Relaxed point defects in ScSb3Te6 (R-3m)

Each is one defect in a periodic cell, named by the atoms that it adds and removes. Nearby atoms may have rearranged, and its site needn't be the most stable one. Unless it was free, the lattice is the bulk crystal's, which may come from another functional.

Sn in place of one Sb atom (Sb17Sc6SnTe36, charge -1), relaxed in HSE06:
60
Lattice="-4.2428 -2.4496 -10.3865 8.4855 4.8991 -10.3865 12.7283 -7.3487 0" pbc="T T T"
Sc 8.494 0.007 -19.019
Sb 14.859 -3.663 -18.766
Te 8.495 -2.311 -17.24
Te 2.013 1.158 -17.207
Te 6.473 1.169 -17.242
Te 12.718 -2.459 -17.095
Te 8.586 -4.937 -14.122
Te 16.975 -4.876 -14.065
Te 6.489 -1.062 -14.007
Te 12.733 -5.039 -13.91
Te 2.022 -1.173 -13.918
Te 10.489 -1.169 -13.923
Te 14.944 -1.192 -13.95
Te 8.498 2.343 -13.908
Sb 8.495 -7.332 -12.438
Sb 2.163 -3.695 -12.412
Sn 6.362 -3.668 -12.428
Sb 10.609 -3.684 -12.414
Sb 14.835 -3.673 -12.403
Sb 19.118 -3.643 -12.382
Sb 4.283 -0.012 -12.449
Sb 12.72 -0.025 -12.405
Sc 8.459 -0.005 -12.155
Sc 0.001 -0.015 -12.133
Te 8.486 -9.795 -10.384
Te 6.358 -6.14 -10.374
Te 10.612 -6.125 -10.392
Te 0.001 -2.444 -10.375
Te 4.222 -2.439 -10.354
Te 8.503 -2.434 -10.367
Te 12.728 -2.449 -10.378
Te 16.972 -2.45 -10.385
Te 2.12 1.217 -10.38
Te 6.367 1.227 -10.391
Te 10.609 1.222 -10.383
Te 14.841 1.223 -10.386
Sc 8.485 -4.888 -8.646
Sc 4.255 2.456 -8.641
Sb 4.246 -4.886 -8.369
Sb 12.732 -4.903 -8.358
Sb -2.126 -1.239 -8.389
Sb 2.149 -1.241 -8.389
Sb 6.35 -1.243 -8.394
Sb 10.606 -1.237 -8.372
Sb 14.817 -1.235 -8.389
Sb 8.479 2.466 -8.357
Te 8.481 -7.211 -6.874
Te 6.47 -3.736 -6.862
Te 14.97 -3.737 -6.869
Te 4.246 0.129 -6.868
Te 2.015 -3.732 -6.823
Te 10.492 -3.731 -6.824
Te 12.703 -7.348 -6.699
Te 8.482 -0.003 -6.701
Te 4.24 -2.452 -3.68
Te 8.4 -2.644 -3.567
Te 2.236 1.276 -3.569
Te 10.491 -6.049 -3.536
Sb 2.115 -1.213 -2.018
Sc 8.462 -4.891 -1.763

Sn in place of one Sb atom (Sb17Sc6SnTe36, charge +1), relaxed in HSE06:
60
Lattice="-4.2428 -2.4496 -10.3865 8.4855 4.8991 -10.3865 12.7283 -7.3487 0" pbc="T T T"
Sc 8.489 0.01 -19.041
Sb 14.851 -3.707 -18.769
Te 8.465 -2.321 -17.26
Te 14.734 -6.184 -17.197
Te 6.473 1.162 -17.239
Te 12.699 -2.451 -17.133
Te 16.955 -4.869 -14.086
Te 8.397 -4.846 -13.974
Te 14.938 -1.171 -13.964
Te 2.004 -1.137 -13.95
Te 12.683 -5.011 -13.921
Te 6.469 -1.158 -13.909
Te 10.494 -1.158 -13.911
Te 8.485 2.32 -13.918
Sb 2.127 -3.643 -12.453
Sb 8.477 -7.383 -12.407
Sb 10.611 -3.65 -12.38
Sb 14.808 -3.657 -12.41
Sb 19.101 -3.659 -12.397
Sn 6.307 -3.602 -12.351
Sb 12.727 -0.003 -12.411
Sb 4.223 0.051 -12.444
Sc 12.71 -7.344 -12.136
Sc 8.487 0.027 -12.115
Te 6.345 -6.116 -10.398
Te 10.6 -6.125 -10.383
Te 14.839 -6.121 -10.393
Te 0.024 -2.452 -10.408
Te 8.43 -2.458 -10.389
Te 4.265 -2.435 -10.408
Te 12.688 -2.446 -10.396
Te 16.95 -2.45 -10.399
Te 6.348 1.238 -10.379
Te 10.602 1.236 -10.388
Sc 8.488 -4.919 -8.643
Sc 16.96 -4.885 -8.629
Sb 4.239 -4.881 -8.392
Sb 12.728 -4.889 -8.351
Sb -2.145 -1.253 -8.389
Sb 6.323 -1.211 -8.358
Sb 10.601 -1.245 -8.359
Sb 14.812 -1.234 -8.401
Sb 2.103 -1.237 -8.34
Sb 8.473 2.453 -8.345
Te 8.49 -7.246 -6.872
Te 6.454 -3.737 -6.867
Te 2.015 -3.732 -6.828
Te 10.495 -3.744 -6.817
Te 14.936 -3.704 -6.846
Te 4.209 0.137 -6.843
Te -0.003 -0.015 -6.703
Te 8.468 0.004 -6.693
Te 4.262 -2.442 -3.707
Te 14.943 -6.05 -3.571
Te 10.5 -6.071 -3.546
Te 8.542 -2.533 -3.528
Sb 2.123 -1.209 -2.036
Sc 8.461 -4.915 -1.772
Te 6.364 -3.669 -0.021
Te -0.001 0 -0.014

Si in place of one Sb atom (Sb17Sc6SiTe36, charge -1), relaxed in r2SCAN+rVV10:
60
Lattice="-4.2428 -2.4496 -10.3865 8.4855 4.8991 -10.3865 12.7283 -7.3487 0" pbc="T T T"
Sc 8.489 -0.001 -19.007
Sb 14.868 -3.622 -18.789
Te 14.735 -6.161 -17.183
Te 8.467 -2.317 -17.224
Te 6.488 1.143 -17.189
Te 12.717 -2.46 -17.033
Te 4.266 2.44 -14.143
Te 12.705 -5.039 -13.966
Te 8.353 -4.806 -14.033
Te 2.009 -1.165 -13.969
Te 10.476 -1.158 -13.977
Te 14.974 -1.143 -14.009
Te 8.476 2.291 -13.97
Te 6.488 -1.327 -13.91
Sb 14.847 -3.674 -12.457
Sb 8.445 -7.313 -12.432
Sb 2.207 -3.669 -12.408
Si 6.371 -3.678 -12.41
Sb 10.569 -3.655 -12.41
Sb 19.107 -3.662 -12.419
Sb 4.279 -0.062 -12.439
Sb 12.723 -0.003 -12.444
Sc -0.01 -0.006 -12.17
Sc 8.455 -0.035 -12.162
Te 10.608 -6.129 -10.39
Te 6.358 -6.043 -10.418
Te 0 -2.452 -10.394
Te 4.308 -2.482 -10.405
Te 8.418 -2.487 -10.416
Te 12.728 -2.455 -10.393
Te 16.97 -2.449 -10.403
Te 2.124 1.226 -10.396
Te 6.359 1.225 -10.387
Te 10.598 1.223 -10.404
Sc 8.492 -4.89 -8.617
Sc 16.977 -4.883 -8.615
Sb 2.185 -1.252 -8.413
Sb 10.571 -1.261 -8.397
Sb -2.119 -1.246 -8.366
Sb 6.357 -1.238 -8.359
Sb 14.814 -1.234 -8.372
Sb 4.254 -4.896 -8.33
Sb 12.739 -4.91 -8.343
Sb 8.478 2.466 -8.344
Te 8.485 -7.206 -6.824
Te 2.002 -3.734 -6.785
Te 6.495 -3.736 -6.792
Te 10.489 -3.734 -6.782
Te 14.964 -3.733 -6.8
Te 4.247 0.144 -6.82
Te 0.002 -0.023 -6.66
Te 8.479 -0.004 -6.641
Te 4.279 -2.443 -3.755
Te 10.483 -6.052 -3.591
Te 14.951 -6.037 -3.621
Te 8.627 -2.516 -3.481
Sb 2.116 -1.218 -2.068
Sc 8.495 -4.876 -1.777
Te 6.368 -3.674 -0.002
Te 0.002 -0.001 -0.012

Si in place of one Sb atom (Sb17Sc6SiTe36, charge +1), relaxed in r2SCAN+rVV10:
60
Lattice="-4.2428 -2.4496 -10.3865 8.4855 4.8991 -10.3865 12.7283 -7.3487 0" pbc="T T T"
Sc 8.497 -0.008 -19.03
Sb 14.872 -3.689 -18.764
Te 8.449 -2.349 -17.239
Te 6.498 1.13 -17.194
Te 12.701 -2.475 -17.051
Te 2.001 1.135 -17.144
Te 4.245 2.443 -14.168
Te 12.687 -5.02 -13.985
Te 10.494 -1.155 -13.977
Te 1.998 -1.14 -14.005
Te 14.999 -1.122 -14.021
Te 8.48 2.28 -13.998
Te 8.204 -4.724 -13.877
Te 6.475 -1.294 -13.896
Sb 14.833 -3.655 -12.467
Sb 2.172 -3.638 -12.452
Sb 12.745 0.024 -12.473
Sb 8.437 -7.383 -12.356
Sb 10.594 -3.641 -12.398
Si 6.341 -3.443 -12.412
Sb 4.214 0.011 -12.442
Sb 6.369 3.649 -12.448
Sc 12.709 -7.347 -12.18
Sc 8.506 0.014 -12.141
Te 4.406 -2.52 -10.514
Te 8.327 -2.525 -10.484
Te 10.612 -6.133 -10.387
Te 0.027 -2.47 -10.428
Te 12.707 -2.455 -10.413
Te 16.976 -2.455 -10.409
Te 2.124 1.221 -10.409
Te 6.357 1.215 -10.375
Te 10.605 1.232 -10.416
Te 8.49 4.867 -10.406
Te 6.352 -6.128 -10.343
Sc 8.492 -4.942 -8.622
Sc 4.248 2.453 -8.606
Sb 12.75 -4.893 -8.362
Sb -2.135 -1.278 -8.392
Sb 10.597 -1.277 -8.368
Sb 14.829 -1.255 -8.4
Sb 4.26 -4.925 -8.33
Sb 2.14 -1.259 -8.339
Sb 6.343 -1.232 -8.318
Sb 8.471 2.421 -8.3
Te 8.516 -7.249 -6.82
Te 2 -3.752 -6.771
Te 6.5 -3.762 -6.791
Te 10.508 -3.757 -6.78
Te 14.951 -3.721 -6.792
Te 4.219 0.137 -6.791
Te 0.038 -0.044 -6.683
Te 8.483 -0.041 -6.611
Te 4.293 -2.438 -3.796
Te 10.509 -6.081 -3.59
Te 14.928 -6.023 -3.611
Te 8.778 -2.414 -3.406
Sb 2.132 -1.219 -2.091
Sc 8.517 -4.898 -1.764
Te 6.384 -3.676 -0.018

Si in place of one Sb atom (Sb17Sc6SiTe36, atomic moments summing to 0.6 μB), loosely relaxed in r2SCAN+rVV10:
60
Lattice="-4.2428 -2.4496 -10.3865 8.4855 4.8991 -10.3865 12.7283 -7.3487 0" pbc="T T T"
Sc 8.493 -0.007 -19.017
Sb 14.874 -3.649 -18.784
Te 14.734 -6.174 -17.171
Te 8.461 -2.33 -17.228
Te 6.492 1.133 -17.19
Te 12.716 -2.461 -17.047
Te 4.257 2.434 -14.152
Te 12.696 -5.028 -13.977
Te 8.293 -4.775 -13.96
Te 2.005 -1.155 -13.982
Te 10.484 -1.158 -13.972
Te 14.986 -1.136 -14.018
Te 8.473 2.274 -13.983
Te 6.475 -1.357 -13.868
Sb 14.843 -3.67 -12.465
Sb 12.735 0.006 -12.459
Sb 8.446 -7.351 -12.405
Sb 2.192 -3.65 -12.419
Si 6.353 -3.624 -12.41
Sb 10.588 -3.647 -12.394
Sb 4.246 -0.037 -12.424
Sb 6.374 3.664 -12.43
Sc 12.714 -7.351 -12.174
Sc 8.478 -0.02 -12.144
Te 6.359 -6.058 -10.409
Te 10.611 -6.133 -10.386
Te 0.01 -2.463 -10.411
Te 4.338 -2.494 -10.439
Te 8.391 -2.501 -10.433
Te 12.72 -2.455 -10.401
Te 16.969 -2.452 -10.408
Te 2.123 1.226 -10.403
Te 6.357 1.221 -10.382
Te 10.602 1.221 -10.41
Sc 8.498 -4.908 -8.619
Sc 16.976 -4.887 -8.612
Sb -2.124 -1.257 -8.368
Sb 2.161 -1.253 -8.388
Sb 10.585 -1.271 -8.389
Sb 14.82 -1.24 -8.378
Sb 4.253 -4.901 -8.336
Sb 12.742 -4.903 -8.346
Sb 6.347 -1.232 -8.344
Sb 8.475 2.449 -8.33
Te 8.498 -7.224 -6.821
Te 2.004 -3.739 -6.785
Te 6.495 -3.742 -6.795
Te 10.5 -3.747 -6.777
Te 14.959 -3.725 -6.796
Te 4.231 0.14 -6.812
Te 0.016 -0.032 -6.666
Te 8.478 -0.015 -6.636
Te 4.29 -2.439 -3.767
Te 10.494 -6.069 -3.591
Te 14.944 -6.037 -3.619
Te 8.689 -2.469 -3.455
Sb 2.119 -1.225 -2.078
Sc 8.501 -4.894 -1.774
Te 6.375 -3.677 -0.012
Te 0.005 -0.011 -0.017

Si in place of one Sb atom (Sb17Sc6SiTe36, charge +1), relaxed in HSE06:
60
Lattice="-4.2428 -2.4496 -10.3865 8.4855 4.8991 -10.3865 12.7283 -7.3487 0" pbc="T T T"
Sc 8.488 -0.01 -19.062
Sb 14.882 -3.692 -18.787
Te 8.448 -2.367 -17.298
Te 6.482 1.138 -17.256
Te 2.015 1.121 -17.187
Te 12.703 -2.473 -17.097
Te 16.971 -4.888 -14.105
Te 14.987 -1.122 -13.965
Te 12.701 -5.006 -13.928
Te 6.462 -1.256 -13.881
Te 2.007 -1.151 -13.95
Te 10.506 -1.154 -13.93
Te 8.473 2.303 -13.945
Te 8.128 -4.692 -13.746
Sb 12.743 0.032 -12.46
Sb 14.827 -3.651 -12.433
Sb 2.182 -3.639 -12.425
Sb 10.591 -3.629 -12.368
Si 6.309 -3.352 -12.391
Sb 4.21 0.022 -12.428
Sb 6.365 3.646 -12.426
Sb 8.429 -7.415 -12.293
Sc 12.711 -7.344 -12.154
Sc 8.508 0.018 -12.124
Te 4.473 -2.564 -10.591
Te 8.301 -2.536 -10.518
Te 10.613 -6.13 -10.389
Te 0.019 -2.471 -10.426
Te 12.711 -2.457 -10.405
Te 16.981 -2.45 -10.395
Te 2.135 1.219 -10.419
Te 6.36 1.206 -10.38
Te 10.604 1.234 -10.421
Te 8.487 4.871 -10.398
Te 6.351 -6.164 -10.311
Sc 8.495 -4.948 -8.646
Sc 4.26 2.447 -8.636
Sb 12.753 -4.869 -8.421
Sb -2.145 -1.285 -8.431
Sb 10.623 -1.265 -8.397
Sb 14.846 -1.259 -8.429
Sb 4.26 -4.958 -8.331
Sb 2.122 -1.258 -8.325
Sb 6.351 -1.239 -8.344
Sb 8.46 2.406 -8.312
Te 8.524 -7.26 -6.867
Te 10.527 -3.752 -6.861
Te 14.958 -3.725 -6.867
Te 2.002 -3.76 -6.817
Te 6.491 -3.762 -6.844
Te 0.059 -0.051 -6.757
Te 4.235 0.111 -6.846
Te 8.473 -0.046 -6.678
Te 4.272 -2.445 -3.737
Te 10.511 -6.089 -3.521
Te 14.917 -6.037 -3.542
Te 8.793 -2.385 -3.342
Sb 2.133 -1.22 -2.063
Sc 8.516 -4.89 -1.732
Te 6.381 -3.677 -0.016

Si in place of one Sb atom (Sb17Sc6SiTe36, atomic moments summing to 0.6 μB), relaxed in HSE06:
60
Lattice="-4.2428 -2.4496 -10.3865 8.4855 4.8991 -10.3865 12.7283 -7.3487 0" pbc="T T T"
Sc 8.494 -0.003 -19.047
Sb 14.872 -3.654 -18.811
Te 8.464 -2.341 -17.301
Te 6.48 1.143 -17.256
Te 14.746 -6.169 -17.23
Te 12.721 -2.451 -17.121
Te 4.256 2.434 -14.075
Te 14.971 -1.139 -13.957
Te 12.698 -5.023 -13.91
Te 8.269 -4.775 -13.886
Te 2.02 -1.162 -13.925
Te 10.502 -1.16 -13.915
Te 8.477 2.287 -13.916
Te 6.47 -1.369 -13.813
Sb 8.444 -7.358 -12.375
Sb 14.841 -3.665 -12.441
Sb 2.195 -3.646 -12.39
Si 6.347 -3.62 -12.378
Sb 10.586 -3.642 -12.366
Sb 4.248 -0.046 -12.397
Sb 12.736 0.005 -12.428
Sb 6.378 3.671 -12.407
Sc -0.014 -0.009 -12.148
Sc 8.485 -0.026 -12.115
Te 6.356 -6.064 -10.404
Te 10.611 -6.133 -10.386
Te 0.007 -2.463 -10.408
Te 4.338 -2.493 -10.437
Te 8.392 -2.5 -10.427
Te 12.72 -2.454 -10.401
Te 16.969 -2.452 -10.412
Te 2.124 1.228 -10.404
Te 6.359 1.221 -10.387
Te 10.606 1.226 -10.411
Sc 8.494 -4.907 -8.645
Sc 16.98 -4.885 -8.64
Sb 4.25 -4.898 -8.367
Sb 12.738 -4.894 -8.371
Sb -2.128 -1.254 -8.391
Sb 2.164 -1.26 -8.412
Sb 10.587 -1.271 -8.418
Sb 6.347 -1.237 -8.37
Sb 14.824 -1.242 -8.403
Sb 8.474 2.449 -8.356
Te 8.494 -7.233 -6.877
Te 6.473 -3.744 -6.854
Te 14.954 -3.726 -6.859
Te 4.236 0.129 -6.874
Te 2.017 -3.74 -6.844
Te 10.504 -3.741 -6.837
Te 0.025 -0.026 -6.743
Te 8.476 -0.012 -6.71
Te 4.281 -2.447 -3.693
Te 14.934 -6.047 -3.558
Te 10.499 -6.07 -3.533
Te 8.699 -2.457 -3.4
Sb 2.121 -1.222 -2.05
Sc 8.5 -4.893 -1.747
Te 6.376 -3.676 -0.01
Te 0.004 -0.01 -0.018

Si in place of one Sb atom (Sb17Sc6SiTe36, charge -1), relaxed in HSE06:
60
Lattice="-4.2428 -2.4496 -10.3865 8.4855 4.8991 -10.3865 12.7283 -7.3487 0" pbc="T T T"
Sc 8.49 0.003 -19.033
Sb 14.87 -3.629 -18.815
Te 8.468 -2.329 -17.289
Te 14.745 -6.159 -17.239
Te 6.475 1.153 -17.249
Te 12.722 -2.451 -17.107
Te 4.26 2.439 -14.065
Te 8.348 -4.809 -13.975
Te 14.962 -1.152 -13.95
Te 12.706 -5.028 -13.907
Te 6.479 -1.328 -13.86
Te 2.027 -1.174 -13.908
Te 10.487 -1.162 -13.917
Te 8.481 2.305 -13.909
Sb 8.449 -7.314 -12.408
Sb 2.22 -3.67 -12.382
Si 6.37 -3.675 -12.381
Sb 10.567 -3.656 -12.386
Sb 14.843 -3.672 -12.432
Sb 19.112 -3.658 -12.397
Sb 4.284 -0.072 -12.41
Sb 12.727 -0.009 -12.418
Sc -0.009 -0.009 -12.145
Sc 8.457 -0.036 -12.137
Te 2.124 -6.123 -10.385
Te 6.356 -6.053 -10.408
Te 10.609 -6.13 -10.388
Te 14.85 -6.121 -10.393
Te -0.004 -2.452 -10.393
Te 4.297 -2.479 -10.395
Te 8.425 -2.48 -10.408
Te 12.728 -2.452 -10.395
Te 16.97 -2.449 -10.408
Te 6.362 1.225 -10.388
Te 10.602 1.226 -10.407
Sc 8.491 -4.887 -8.642
Sc 16.981 -4.882 -8.642
Sb 4.247 -4.891 -8.352
Sb 12.733 -4.901 -8.368
Sb 2.189 -1.261 -8.444
Sb 10.575 -1.266 -8.426
Sb -2.12 -1.244 -8.387
Sb 6.352 -1.24 -8.378
Sb 14.812 -1.239 -8.397
Sb 8.475 2.47 -8.368
Te 8.482 -7.213 -6.88
Te 14.956 -3.736 -6.865
Te 4.241 0.133 -6.879
Te 2.013 -3.732 -6.841
Te 6.476 -3.737 -6.849
Te 10.495 -3.729 -6.836
Te 0.003 -0.012 -6.735
Te 8.48 -0.006 -6.715
Te 4.271 -2.445 -3.67
Te 14.945 -6.048 -3.564
Te 10.491 -6.048 -3.537
Te 8.63 -2.507 -3.439
Sb 2.114 -1.214 -2.043
Sc 8.49 -4.873 -1.752
Te 0.003 -0.001 -0.011

Zr in place of one Sb atom (Sb17Sc6Te36Zr, charge +1), loosely relaxed in r2SCAN+rVV10:
60
Lattice="-4.2428 -2.4496 -10.3865 8.4855 4.8991 -10.3865 12.7283 -7.3487 0" pbc="T T T"
Sc 8.494 -0.011 -19.027
Sb 14.871 -3.729 -18.687
Te 8.492 -2.322 -17.189
Te 6.487 1.14 -17.211
Te 2.015 1.154 -17.167
Te 12.714 -2.441 -17.023
Te 16.972 -4.889 -14.145
Te 12.728 -5.021 -13.985
Te 8.395 -4.843 -13.973
Te 10.486 -1.161 -13.987
Te 1.985 -1.132 -13.994
Te 14.973 -1.144 -14.031
Te 8.473 2.301 -13.992
Te 6.454 -1.262 -13.92
Sb 2.116 -3.639 -12.457
Sb 14.849 -3.642 -12.454
Sb 12.728 0.005 -12.471
Sb 8.489 -7.394 -12.424
Sb 10.657 -3.668 -12.419
Sb 4.212 0.021 -12.445
Sb 6.379 3.681 -12.433
Zr 6.338 -3.639 -12.257
Sc 12.714 -7.346 -12.163
Sc 8.453 -0.025 -12.181
Te 4.318 -2.498 -10.478
Te 6.358 -6.06 -10.43
Te 10.611 -6.122 -10.39
Te 14.845 -6.114 -10.408
Te 0.015 -2.463 -10.408
Te 8.439 -2.504 -10.439
Te 12.732 -2.44 -10.393
Te 16.98 -2.425 -10.408
Te 6.356 1.222 -10.407
Te 10.593 1.194 -10.408
Te 8.486 4.879 -10.389
Sc 8.497 -4.907 -8.631
Sc 16.978 -4.881 -8.649
Sb 12.725 -4.87 -8.357
Sb -2.139 -1.255 -8.38
Sb 14.86 -1.253 -8.386
Sb 8.508 2.426 -8.375
Sb 4.232 -4.911 -8.321
Sb 2.086 -1.2 -8.3
Sb 6.356 -1.233 -8.34
Sb 10.668 -1.221 -8.306
Te 8.515 -7.217 -6.81
Te 2.006 -3.746 -6.776
Te 6.488 -3.748 -6.809
Te 10.502 -3.746 -6.767
Te 14.985 -3.734 -6.819
Te 4.261 0.151 -6.823
Te -0.002 -0.005 -6.64
Te 8.46 -0.02 -6.642
Te 4.245 -2.423 -3.774
Te 10.496 -6.056 -3.597
Te 2.225 1.28 -3.606
Te 8.588 -2.505 -3.527
Sb 2.097 -1.244 -2.055
Sc 8.483 -4.864 -1.808
Te 6.363 -3.672 -0.023

Zr in place of one Sb atom (Sb17Sc6Te36Zr, charge -1, atomic moments summing to 1.1 μB), loosely relaxed in r2SCAN+rVV10:
60
Lattice="-4.2428 -2.4496 -10.3865 8.4855 4.8991 -10.3865 12.7283 -7.3487 0" pbc="T T T"
Sc 8.472 -0.008 -19.03
Sb 14.854 -3.74 -18.672
Te 8.491 -2.29 -17.173
Te 2.016 1.134 -17.16
Te 6.483 1.122 -17.206
Te 12.714 -2.449 -17.012
Te 16.991 -4.87 -14.16
Te 12.757 -5.037 -13.988
Te 8.412 -4.845 -13.983
Te 1.965 -1.121 -14.002
Te 10.487 -1.146 -14.007
Te 14.977 -1.139 -14.008
Te 8.481 2.257 -13.968
Te 6.412 -1.283 -13.946
Sb 10.665 -3.666 -12.468
Sb 2.177 -3.646 -12.486
Sb 4.223 0.027 -12.506
Sb 12.725 0.007 -12.455
Sb 6.393 3.691 -12.451
Sb 8.505 -7.399 -12.449
Sb 14.859 -3.623 -12.437
Sc 12.716 -7.342 -12.167
Zr 6.4 -3.652 -12.181
Sc 8.404 -0.117 -12.202
Te 6.355 -6.105 -10.404
Te 10.615 -6.123 -10.4
Te 14.84 -6.116 -10.405
Te 0.009 -2.457 -10.406
Te 4.317 -2.479 -10.45
Te 8.481 -2.458 -10.41
Te 12.732 -2.44 -10.385
Te 16.978 -2.426 -10.403
Te 6.348 1.214 -10.411
Te 10.591 1.201 -10.404
Te 8.483 4.874 -10.379
Sc 8.46 -4.873 -8.69
Sc 16.974 -4.882 -8.656
Sb 12.724 -4.891 -8.358
Sb -2.164 -1.263 -8.366
Sb 14.841 -1.257 -8.372
Sb 8.5 2.422 -8.382
Sb 4.235 -4.902 -8.319
Sb 2.07 -1.205 -8.305
Sb 6.347 -1.245 -8.298
Sb 10.668 -1.211 -8.268
Te 8.491 -7.167 -6.84
Te 6.489 -3.765 -6.801
Te 14.99 -3.757 -6.823
Te 1.997 -3.734 -6.784
Te 10.489 -3.748 -6.785
Te 4.234 0.173 -6.824
Te -0.018 -0.017 -6.629
Te 8.464 -0.019 -6.614
Te 4.256 -2.426 -3.773
Te 10.489 -6.028 -3.605
Te 8.615 -2.494 -3.553
Te 2.228 1.27 -3.614
Sb 2.105 -1.264 -2.052
Sc 8.518 -4.79 -1.809
Te 6.358 -3.666 -0.02

Zr in place of one Sb atom (Sb17Sc6Te36Zr, atomic moments summing to 0.5 μB), loosely relaxed in r2SCAN+rVV10:
60
Lattice="-4.2428 -2.4496 -10.3865 8.4855 4.8991 -10.3865 12.7283 -7.3487 0" pbc="T T T"
Sc 8.487 -0.013 -19.03
Sb 14.857 -3.725 -18.686
Te 8.472 -2.309 -17.189
Te 6.486 1.111 -17.21
Te 2.016 1.153 -17.174
Te 12.705 -2.446 -17.022
Te 16.983 -4.882 -14.158
Te 12.744 -5.034 -13.992
Te 8.402 -4.845 -13.986
Te 10.477 -1.151 -14.002
Te 1.981 -1.122 -14.004
Te 14.967 -1.149 -14.032
Te 8.478 2.283 -13.998
Te 6.443 -1.272 -13.937
Sb 10.657 -3.673 -12.458
Sb 19.116 -3.659 -12.459
Sb 2.134 -3.633 -12.478
Sb 4.217 0.033 -12.466
Sb 12.723 0.005 -12.476
Sb 8.505 -7.397 -12.435
Sb 14.854 -3.639 -12.447
Zr 6.35 -3.645 -12.266
Sc 12.714 -7.348 -12.175
Sc 8.444 -0.038 -12.201
Te 4.315 -2.49 -10.483
Te 6.361 -6.068 -10.433
Te 10.611 -6.129 -10.395
Te 14.843 -6.12 -10.41
Te 0.007 -2.463 -10.412
Te 8.43 -2.502 -10.439
Te 12.727 -2.448 -10.392
Te 16.975 -2.423 -10.41
Te 6.353 1.215 -10.418
Te 10.587 1.189 -10.416
Te 8.48 4.878 -10.385
Sc 16.973 -4.882 -8.654
Sc 8.486 -4.907 -8.636
Sb 12.725 -4.891 -8.36
Sb -2.159 -1.274 -8.362
Sb 14.835 -1.266 -8.373
Sb 8.498 2.42 -8.381
Sb 4.228 -4.917 -8.325
Sb 6.334 -1.255 -8.318
Sb 2.073 -1.204 -8.303
Sb 10.659 -1.227 -8.304
Te 8.492 -7.203 -6.815
Te 6.488 -3.769 -6.805
Te 14.984 -3.758 -6.822
Te 2.002 -3.743 -6.787
Te 10.504 -3.748 -6.778
Te 4.237 0.169 -6.829
Te -0.015 -0.021 -6.636
Te 8.456 -0.028 -6.643
Te 4.247 -2.425 -3.783
Te 10.491 -6.035 -3.606
Te 2.223 1.271 -3.618
Te 8.594 -2.522 -3.532
Sb 2.101 -1.254 -2.055
Sc 8.489 -4.862 -1.815
Te 6.36 -3.675 -0.027

Zr in place of one Sb atom (Sb17Sc6Te36Zr, charge +1), relaxed in HSE06:
60
Lattice="-4.2428 -2.4496 -10.3865 8.4855 4.8991 -10.3865 12.7283 -7.3487 0" pbc="T T T"
Sc 8.496 -0.006 -19.054
Sb 14.874 -3.73 -18.714
Te 8.484 -2.33 -17.253
Te 6.479 1.146 -17.272
Te 2.024 1.169 -17.222
Te 12.719 -2.426 -17.098
Te 16.964 -4.888 -14.067
Te 14.958 -1.155 -13.965
Te 12.731 -5.008 -13.918
Te 8.379 -4.848 -13.901
Te 6.441 -1.279 -13.862
Te 10.504 -1.164 -13.934
Te 1.999 -1.143 -13.937
Te 8.483 2.316 -13.92
Sb 8.488 -7.391 -12.403
Sb 10.644 -3.667 -12.401
Sb 2.129 -3.64 -12.43
Sb 14.845 -3.641 -12.425
Sb 4.218 0.007 -12.424
Sb 12.73 0.001 -12.447
Sb 6.381 3.685 -12.415
Zr 6.339 -3.637 -12.213
Sc 8.456 -0.032 -12.158
Sc 12.714 -7.351 -12.141
Te 4.33 -2.504 -10.485
Te 10.613 -6.122 -10.385
Te 14.846 -6.116 -10.411
Te 6.356 -6.05 -10.434
Te 0.013 -2.462 -10.408
Te 8.428 -2.505 -10.439
Te 12.729 -2.441 -10.394
Te 16.976 -2.423 -10.408
Te 6.358 1.221 -10.407
Te 10.593 1.201 -10.408
Te 8.486 4.88 -10.391
Sc 8.49 -4.902 -8.657
Sc 16.978 -4.88 -8.673
Sb 12.726 -4.857 -8.384
Sb -2.149 -1.262 -8.406
Sb 14.856 -1.257 -8.413
Sb 6.355 -1.24 -8.36
Sb 8.509 2.436 -8.4
Sb 4.234 -4.906 -8.349
Sb 2.087 -1.207 -8.322
Sb 10.67 -1.229 -8.332
Te 8.513 -7.221 -6.867
Te 6.467 -3.746 -6.862
Te 14.975 -3.732 -6.882
Te 4.264 0.134 -6.878
Te 2.025 -3.75 -6.831
Te 10.507 -3.751 -6.829
Te 0.005 -0.006 -6.72
Te 8.461 -0.015 -6.72
Te 4.242 -2.43 -3.693
Te 10.507 -6.056 -3.544
Te 8.604 -2.483 -3.465
Te 2.209 1.272 -3.547
Sb 2.101 -1.236 -2.028
Sc 8.482 -4.86 -1.784
Te 6.364 -3.672 -0.02
